Relaxed structures: Fm-3m Au(110) on R-3c Al2O3(0001)

8 cells of Au(110) on 5 of Al2O3(0001), with [001] along [10-10]; the film is strained by +2.1% and +0.0% in the plane and −1.3% along its normal. The learned potential PET-MAD placed the film on the substrate, for up to three pairs of terminations. DFT then relaxed up to 6 Å on each side of the interface, with the rest of the substrate held and the rest of the film rigid, and the same atoms of each slab alone.

The interface (Al80Au64O120), relaxed in r2SCAN+rVV10:
264
Lattice="0 8.2256 0 -11.8726 -4.1128 0 0 0 40.96" pbc="T T F"
Al -7.123 -1.37 6.756
Al -9.498 2.742 6.756
Al -4.748 2.742 6.756
Al 0.001 2.742 6.756
Al -2.374 6.855 6.756
O -11.069 -2.845 6.949
O -8.802 -1.332 6.948
O -4.053 -1.332 6.948
O -10.998 0.062 6.949
O -6.249 0.062 6.949
O -1.5 0.062 6.949
O -8.694 1.268 6.949
O -3.945 1.268 6.949
O -11.176 2.781 6.948
O -6.427 2.781 6.948
O -1.678 2.781 6.948
O -8.623 4.175 6.949
O -3.874 4.175 6.949
O -6.32 5.381 6.949
O -1.571 5.381 6.949
Al -9.498 -2.743 7.832
Al -7.123 1.37 7.832
Al -2.374 1.37 7.832
Al -4.749 5.483 7.832
Al 0 5.483 7.832
Al -9.498 0 8.095
Al -4.749 0 8.095
Al 0 0 8.095
Al -7.123 4.112 8.095
Al -2.374 4.112 8.095
O -8.02 -2.742 9.097
O -10.239 -1.463 9.095
O -5.489 -1.463 9.095
O -7.861 0.089 9.096
O -3.112 0.089 9.096
O -10.395 1.371 9.097
O -5.646 1.371 9.097
O -0.896 1.371 9.097
O -7.864 2.649 9.095
O -3.115 2.649 9.095
O -10.235 4.202 9.096
O -5.486 4.202 9.096
O -0.737 4.202 9.096
O -3.271 5.484 9.097
O -0.74 6.762 9.095
Al -7.123 -1.372 9.97
Al -9.498 2.741 9.97
Al -4.749 2.741 9.97
Al 0 2.741 9.97
Al -2.374 6.854 9.97
Al -9.498 -2.742 10.427
Al -7.124 1.371 10.427
Al -2.375 1.371 10.427
Al -4.749 5.484 10.427
Al 0 5.484 10.427
O -11.145 -2.631 11.273
O -8.578 -1.371 11.273
O -11.145 -0.111 11.273
O -6.396 -0.111 11.273
O -1.647 -0.111 11.273
O -8.771 1.482 11.273
O -4.022 1.482 11.273
O -10.953 2.742 11.273
O -6.203 2.742 11.273
O -1.454 2.742 11.273
O -8.771 4.001 11.273
O -4.022 4.001 11.273
O -6.396 5.595 11.273
O -1.647 5.595 11.273
O -3.829 6.855 11.273
Al -9.498 0 12.111
Al -4.749 0 12.111
Al 0 0 12.111
Al -7.124 4.113 12.111
Al -2.374 4.113 12.111
Al -7.124 -1.371 12.593
Al -9.498 2.742 12.593
Al -4.749 2.742 12.593
Al 0 2.742 12.593
Al -2.374 6.855 12.593
O -10.225 -1.259 13.432
O -5.476 -1.259 13.432
O -8.044 0 13.432
O -3.295 0 13.432
O -10.225 1.26 13.432
O -5.476 1.26 13.432
O -0.727 1.259 13.432
O -7.851 2.853 13.432
O -3.102 2.853 13.432
O -10.418 4.113 13.432
O -5.669 4.113 13.432
O -0.92 4.113 13.432
O -7.851 5.372 13.432
O -3.102 5.372 13.432
O -0.727 6.966 13.432
Al -9.498 -2.742 14.27
Al -7.124 1.371 14.27
Al -2.374 1.371 14.27
Al -4.749 5.484 14.27
Al 0 5.484 14.27
Al -9.498 0 14.752
Al -4.749 0 14.752
Al 0 0 14.752
Al -7.124 4.113 14.752
Al -2.374 4.113 14.752
O -10.953 -2.742 15.59
O -8.771 -1.482 15.59
O -11.145 0.111 15.59
O -6.396 0.111 15.59
O -1.647 0.111 15.59
O -8.578 1.371 15.59
O -3.829 1.371 15.59
O -11.145 2.631 15.59
O -6.396 2.63 15.59
O -1.647 2.631 15.59
O -8.771 4.224 15.59
O -4.022 4.224 15.59
O -6.203 5.484 15.59
O -1.454 5.484 15.59
O -4.022 6.743 15.59
Al -7.124 -1.371 16.428
Al -9.498 2.742 16.428
Al -4.749 2.742 16.428
Al 0 2.742 16.428
Al -2.374 6.855 16.428
Al -9.498 -2.742 16.911
Al -7.124 1.371 16.911
Al -2.374 1.371 16.911
Al -4.749 5.484 16.911
Al 0 5.484 16.911
O -7.851 -2.631 17.749
O -10.418 -1.371 17.749
O -5.669 -1.371 17.749
O -7.851 -0.111 17.749
O -3.102 -0.111 17.749
O -10.225 1.482 17.749
O -5.476 1.482 17.749
O -0.727 1.482 17.749
O -8.044 2.742 17.749
O -3.295 2.742 17.749
O -10.225 4.001 17.749
O -5.476 4.001 17.749
O -0.727 4.001 17.749
O -3.102 5.595 17.749
O -0.92 6.855 17.749
Al -11.87 -4.112 18.574
Al -9.498 0.001 18.581
Al -4.75 0.003 18.581
Al -7.126 4.115 18.586
Al -2.373 4.114 18.576
Al -11.869 -1.373 19.066
Al -7.125 -1.37 19.08
Al -9.496 2.742 19.074
Al -4.751 2.743 19.078
Al -2.373 6.854 19.069
O -11.129 -2.85 19.902
O -8.765 -1.281 19.923
O -4.02 -1.28 19.928
O -10.967 0.011 19.903
O -6.225 0.018 19.933
O -1.477 0.012 19.91
O -8.753 1.261 19.919
O -4.011 1.262 19.925
O -11.148 2.832 19.898
O -6.391 2.832 19.936
O -1.65 2.833 19.906
O -8.591 4.129 19.918
O -3.854 4.129 19.926
O -6.384 5.375 19.934
O -1.635 5.376 19.91
Al -9.511 -2.738 20.895
Al -11.869 1.376 20.877
Al -7.143 1.381 20.912
Al -2.372 1.378 20.882
Al -4.761 5.49 20.9
Al -11.868 4.101 21.147
Al -9.507 -0.011 21.165
Al -4.757 -0.013 21.169
Al -7.138 4.096 21.18
Al -2.371 4.098 21.153
O -10.213 -1.417 22.041
O -10.366 1.327 22.05
O -0.852 1.323 22.036
O -3.083 2.697 22.049
O -10.294 4.185 22.043
O -0.781 4.185 22.037
O -0.7 6.809 22.039
O -5.477 -1.415 22.059
O -7.929 0.071 22.099
O -3.157 0.073 22.067
O -5.592 1.332 22.093
O -7.863 2.696 22.056
O -5.54 4.179 22.097
O -7.983 5.441 22.095
O -3.214 5.437 22.065
Al -11.856 -1.38 22.538
Al -7.106 -1.372 22.642
Al -9.511 2.739 22.598
Al -4.699 2.742 22.629
Al -2.327 6.852 22.553
Au -11.704 0.732 24.338
Au -8.712 4.893 24.344
Au -11.68 -3.296 24.425
Au -2.78 0.701 24.368
Au -8.648 0.763 24.373
Au -5.759 0.793 24.385
Au -5.726 4.868 24.368
Au -2.807 4.97 24.416
Au -7.197 -1.309 25.441
Au -10.168 2.804 25.383
Au -4.234 2.821 25.443
Au -10.205 -1.256 25.63
Au -1.306 2.836 25.558
Au -1.267 6.949 25.595
Au -4.28 -1.265 25.69
Au -7.242 2.854 25.675
Au -11.662 0.824 27.1
Au -8.702 0.755 27.125
Au -5.749 0.782 27.119
Au -2.762 0.821 27.117
Au -8.721 4.915 27.096
Au -5.739 4.891 27.125
Au -2.766 4.852 27.135
Au -11.656 -3.379 27.152
Au -10.187 -1.277 28.512
Au -7.22 -1.282 28.483
Au -4.248 -1.271 28.526
Au -10.168 2.833 28.477
Au -7.225 2.84 28.522
Au -4.257 2.829 28.485
Au -1.266 2.844 28.497
Au -1.283 6.939 28.506
Au -11.665 -3.335 29.954
Au -11.665 0.778 29.954
Au -8.697 0.778 29.954
Au -5.728 0.778 29.954
Au -2.76 0.778 29.954
Au -8.697 4.891 29.954
Au -5.728 4.891 29.954
Au -2.76 4.891 29.954
Au -10.179 -1.279 31.343
Au -7.211 -1.279 31.343
Au -4.243 -1.279 31.343
Au -10.179 2.833 31.343
Au -7.211 2.833 31.343
Au -4.243 2.833 31.343
Au -1.275 2.833 31.343
Au -1.275 6.946 31.343
Au -11.663 -3.338 32.923
Au -11.663 0.775 32.923
Au -8.695 0.775 32.923
Au -5.727 0.775 32.923
Au -2.758 0.775 32.923
Au -8.695 4.888 32.923
Au -5.727 4.888 32.923
Au -2.758 4.888 32.923
Au -10.178 -1.281 34.142
Au -7.209 -1.281 34.142
Au -4.241 -1.281 34.142
Au -10.178 2.832 34.142
Au -7.209 2.832 34.142
Au -4.241 2.832 34.142
Au -1.273 2.832 34.142
Au -1.273 6.944 34.142

The strained slab of Fm-3m Au(110) alone (Au64), relaxed in r2SCAN+rVV10:
64
Lattice="0 8.2256 0 -11.8726 -4.1128 0 0 0 23.04" pbc="T T F"
Au -11.663 -3.294 6.612
Au -11.664 0.823 6.611
Au -8.691 0.822 6.612
Au -5.729 0.821 6.612
Au -2.757 0.82 6.612
Au -8.699 4.932 6.611
Au -5.724 4.934 6.61
Au -2.757 4.934 6.611
Au -10.18 -1.234 7.831
Au -7.213 -1.24 7.832
Au -4.244 -1.236 7.832
Au -10.179 2.875 7.835
Au -7.21 2.88 7.834
Au -4.242 2.876 7.831
Au -1.274 2.876 7.833
Au -1.275 6.989 7.837
Au -11.668 -3.295 9.406
Au -11.668 0.815 9.406
Au -8.7 0.816 9.406
Au -5.731 0.816 9.406
Au -2.765 0.817 9.406
Au -8.699 4.93 9.405
Au -5.731 4.929 9.405
Au -2.764 4.93 9.405
Au -10.185 -1.241 10.773
Au -7.218 -1.241 10.774
Au -4.25 -1.242 10.774
Au -10.186 2.872 10.774
Au -7.217 2.872 10.774
Au -4.25 2.873 10.774
Au -1.282 2.872 10.774
Au -1.281 6.985 10.774
Au -11.672 -3.298 12.257
Au -11.672 0.815 12.257
Au -8.704 0.815 12.257
Au -5.736 0.815 12.257
Au -2.768 0.815 12.257
Au -8.704 4.927 12.257
Au -5.736 4.928 12.257
Au -2.768 4.927 12.257
Au -10.187 -1.242 13.646
Au -7.219 -1.242 13.646
Au -4.251 -1.242 13.646
Au -10.187 2.87 13.646
Au -7.219 2.87 13.646
Au -4.251 2.87 13.646
Au -1.283 2.87 13.646
Au -1.283 6.983 13.646
Au -11.671 -3.301 15.226
Au -11.671 0.812 15.226
Au -8.703 0.812 15.226
Au -5.734 0.812 15.226
Au -2.766 0.812 15.226
Au -8.703 4.925 15.226
Au -5.734 4.925 15.226
Au -2.766 4.925 15.226
Au -10.185 -1.244 16.445
Au -7.217 -1.244 16.445
Au -4.249 -1.244 16.445
Au -10.185 2.868 16.445
Au -7.217 2.869 16.445
Au -4.249 2.869 16.445
Au -1.281 2.868 16.445
Au -1.281 6.981 16.445
